Relaxed structures: P63/mmc Ti(0001) on P-6m2 WC(10-10)

8 cells of Ti(0001) on 7 of WC(10-10), with [11-20] along [1-210]; the film is strained by −0.9% and −2.3% in the plane and +1.0% along its normal. The learned potential PET-MAD placed the film on the substrate, for up to three pairs of terminations. DFT then relaxed up to 6 Å on each side of the interface, with the rest of the substrate held and the rest of the film rigid, and the same atoms of each slab alone.

The interface (C35Ti40W35), relaxed in r2SCAN+rVV10:
110
Lattice="0 2.9049 0 -19.8301 0 0 0 0 35.84" pbc="T T F"
W -17 2.905 7.018
W -14.167 2.905 7.018
W -11.334 2.905 7.018
W -8.501 2.905 7.018
W -5.668 2.905 7.018
W -2.835 2.905 7.018
W -0.002 2.905 7.018
C -18.417 1.452 7.744
C -15.584 1.452 7.744
C -12.751 1.452 7.744
C -9.919 1.452 7.744
C -7.086 1.452 7.744
C -4.253 1.452 7.744
C -1.42 1.452 7.744
W -16.999 1.453 9.449
W -14.166 1.453 9.449
W -11.333 1.453 9.449
W -8.5 1.453 9.449
W -5.667 1.453 9.449
W -2.834 1.453 9.449
W -0.001 1.453 9.449
C -18.419 0 10.305
C -15.586 0 10.305
C -12.753 0 10.305
C -9.92 0 10.305
C -7.087 0 10.305
C -4.254 0 10.305
C -1.421 0 10.305
W -16.997 0 11.979
W -14.164 0 11.979
W -11.332 0 11.979
W -8.499 0 11.979
W -5.666 0 11.979
W -2.833 0 11.979
W 0 0 11.979
C -18.414 1.453 12.817
C -15.581 1.453 12.817
C -12.748 1.453 12.817
C -9.915 1.453 12.817
C -7.082 1.453 12.817
C -4.249 1.453 12.817
C -1.416 1.453 12.817
W -19.827 1.452 14.483
W -16.998 1.452 14.483
W -14.157 1.452 14.498
W -11.338 1.452 14.519
W -8.499 1.452 14.466
W -5.659 1.452 14.516
W -2.84 1.452 14.498
C -18.413 0 15.338
C -15.58 0 15.29
C -9.94 0 15.317
C -7.057 0 15.314
C -1.419 0 15.291
C -12.738 0 15.382
C -4.257 0 15.382
W -8.497 0 16.886
W -16.989 0 16.992
W -14.18 0 17.009
W -2.818 0 17.014
W 0.002 0 16.988
W -11.309 2.905 17.115
W -5.687 2.905 17.112
C -15.574 1.452 17.601
C -1.4 1.452 17.579
C -9.805 1.452 17.916
C -7.206 1.452 17.908
C -18.401 1.452 17.958
C -12.73 1.452 18.006
C -4.291 1.452 18.014
Ti -8.571 2.904 19.394
Ti -16.04 1.452 19.503
Ti -1.161 1.45 19.505
Ti -5.986 1.452 19.618
Ti -18.433 2.904 19.597
Ti -13.278 2.904 19.635
Ti -3.707 2.904 19.634
Ti -11.013 1.452 19.65
Ti -5.295 0 21.929
Ti -17.647 1.452 21.924
Ti -7.801 1.453 21.936
Ti -2.818 1.453 21.919
Ti -15.16 2.904 21.889
Ti -10.21 2.904 21.915
Ti -0.317 0 21.958
Ti -12.703 1.451 21.967
Ti -15.976 1.452 24.249
Ti -11.018 1.452 24.249
Ti -6.061 1.452 24.249
Ti -1.103 1.452 24.249
Ti -18.455 2.904 24.249
Ti -13.497 2.904 24.249
Ti -8.54 2.904 24.249
Ti -3.582 2.904 24.249
Ti -17.66 1.448 26.63
Ti -12.702 1.448 26.63
Ti -7.745 1.448 26.63
Ti -2.787 1.448 26.63
Ti -15.181 2.9 26.63
Ti -10.224 2.9 26.63
Ti -5.266 2.9 26.63
Ti -0.308 2.9 26.63
Ti -15.986 1.446 28.822
Ti -11.028 1.446 28.822
Ti -6.071 1.446 28.822
Ti -1.113 1.446 28.822
Ti -18.465 2.899 28.822
Ti -13.507 2.899 28.822
Ti -8.55 2.899 28.822
Ti -3.592 2.899 28.822

The strained slab of P63/mmc Ti(0001) alone (Ti40), relaxed in r2SCAN+rVV10:
40
Lattice="0 2.9049 0 -19.8301 0 0 0 0 22.4" pbc="T T F"
Ti -15.939 1.445 6.635
Ti -10.981 1.445 6.636
Ti -6.021 1.444 6.638
Ti -1.066 1.444 6.636
Ti -18.415 2.897 6.638
Ti -13.458 2.897 6.638
Ti -8.502 2.898 6.637
Ti -3.544 2.898 6.635
Ti -17.625 1.445 8.814
Ti -12.667 1.445 8.814
Ti -7.709 1.445 8.813
Ti -2.752 1.445 8.812
Ti -15.146 2.897 8.812
Ti -10.189 2.898 8.812
Ti -5.23 2.897 8.814
Ti -0.273 2.897 8.812
Ti -15.947 1.446 11.202
Ti -10.989 1.446 11.202
Ti -6.032 1.446 11.202
Ti -1.074 1.446 11.202
Ti -18.426 2.898 11.202
Ti -13.468 2.898 11.202
Ti -8.511 2.898 11.202
Ti -3.553 2.898 11.202
Ti -17.631 1.442 13.582
Ti -12.673 1.442 13.582
Ti -7.716 1.442 13.582
Ti -2.758 1.442 13.582
Ti -15.152 2.894 13.582
Ti -10.194 2.894 13.582
Ti -5.237 2.894 13.582
Ti -0.279 2.894 13.582
Ti -15.957 1.441 15.774
Ti -10.999 1.441 15.774
Ti -6.042 1.441 15.774
Ti -1.084 1.441 15.774
Ti -18.436 2.893 15.774
Ti -13.478 2.893 15.774
Ti -8.521 2.893 15.774
Ti -3.563 2.893 15.774
